Relaxed structures: Si0.09375Ge0.90625/Si0.28125Ge0.71875 on Si0.375Ge0.625(001)

Each layer is strained to the substrate's lattice, and an alloy is one quasirandom cell.

A superlattice of the two layers (Ge75Si21), relaxed in r2SCAN:
96
Lattice="7.8743 0 0 0 7.8743 0 0 0 33.7936" pbc="T T T"
Ge 3.911 0.013 0.742
Ge 3.938 3.922 0.683
Ge -0.001 3.952 0.671
Si 0.025 7.861 0.705
Ge 5.941 0.032 2.109
Ge 1.965 3.938 2.101
Ge 5.909 3.903 2.117
Si 1.934 7.873 2.095
Ge 1.956 1.941 3.498
Si 5.916 1.966 3.521
Ge 1.963 5.934 3.502
Ge 5.909 5.907 3.514
Ge 3.96 1.961 4.906
Ge 7.85 1.967 4.925
Ge 0.001 5.906 4.942
Ge 3.934 5.912 4.935
Ge 3.942 0.006 6.36
Ge 7.869 0.003 6.364
Ge 3.938 3.931 6.356
Ge 7.873 3.933 6.361
Ge 1.969 0.005 7.786
Ge 5.905 0 7.793
Ge 1.964 3.932 7.792
Ge 5.91 3.936 7.799
Ge 1.964 1.965 9.222
Ge 5.91 1.96 9.228
Ge 1.965 5.909 9.22
Ge 5.91 5.913 9.227
Ge 3.934 1.967 10.644
Ge 3.938 5.907 10.649
Ge 0.003 1.936 10.668
Ge 0 5.937 10.672
Si 0.02 0.003 12.087
Ge 3.914 0.002 12.078
Ge 3.943 3.934 12.075
Ge 7.868 3.933 12.066
Si 1.948 0.001 13.448
Ge 5.926 0.024 13.475
Ge 1.962 3.936 13.486
Ge 5.912 3.912 13.515
Ge 1.965 1.929 14.869
Si 5.907 1.954 14.892
Ge 1.962 5.946 14.867
Ge 5.91 5.919 14.905
Ge 7.849 1.926 16.286
Ge 3.961 1.974 16.289
Ge 0.011 5.948 16.325
Ge 3.924 5.901 16.315
Si 0 0.013 17.734
Ge 3.937 0.006 17.746
Ge 0.005 3.924 17.678
Si 3.932 3.932 17.676
Si 1.938 0.031 19.094
Ge 1.994 3.904 19.086
Ge 5.881 3.94 19.071
Si 5.935 7.873 19.081
Si 1.968 1.943 20.47
Ge 5.905 1.939 20.474
Ge 1.941 5.931 20.469
Ge 5.934 5.937 20.488
Ge 0.031 1.961 21.876
Ge 3.906 1.951 21.877
Si 0.008 5.913 21.881
Ge 3.93 5.922 21.881
Ge 3.932 3.941 23.291
Ge 0.006 3.968 23.268
Ge 0.033 7.842 23.304
Ge 3.905 7.869 23.328
Ge 1.96 3.954 24.717
Ge 5.915 3.95 24.71
Si 1.969 7.86 24.72
Ge 5.906 7.862 24.712
Ge 1.965 1.94 26.094
Ge 5.91 1.966 26.117
Ge 1.97 5.937 26.151
Ge 5.905 5.909 26.174
Ge 0.006 1.932 27.536
Ge 3.932 1.987 27.538
Si 0.009 5.942 27.539
Si 3.929 5.892 27.544
Ge 0.01 3.964 28.886
Si 3.927 3.968 28.903
Si 0.006 7.849 28.932
Ge 3.933 7.846 28.942
Si 1.939 0.009 30.3
Ge 1.986 3.928 30.313
Ge 5.889 3.954 30.285
Si 5.936 7.861 30.274
Si 1.962 1.936 31.656
Ge 5.913 1.932 31.66
Ge 1.937 5.94 31.715
Ge 5.94 5.946 31.708
Ge 0.032 1.933 33.077
Ge 3.906 1.944 33.052
Ge 3.941 5.928 33.104
Si 7.873 5.941 33.126
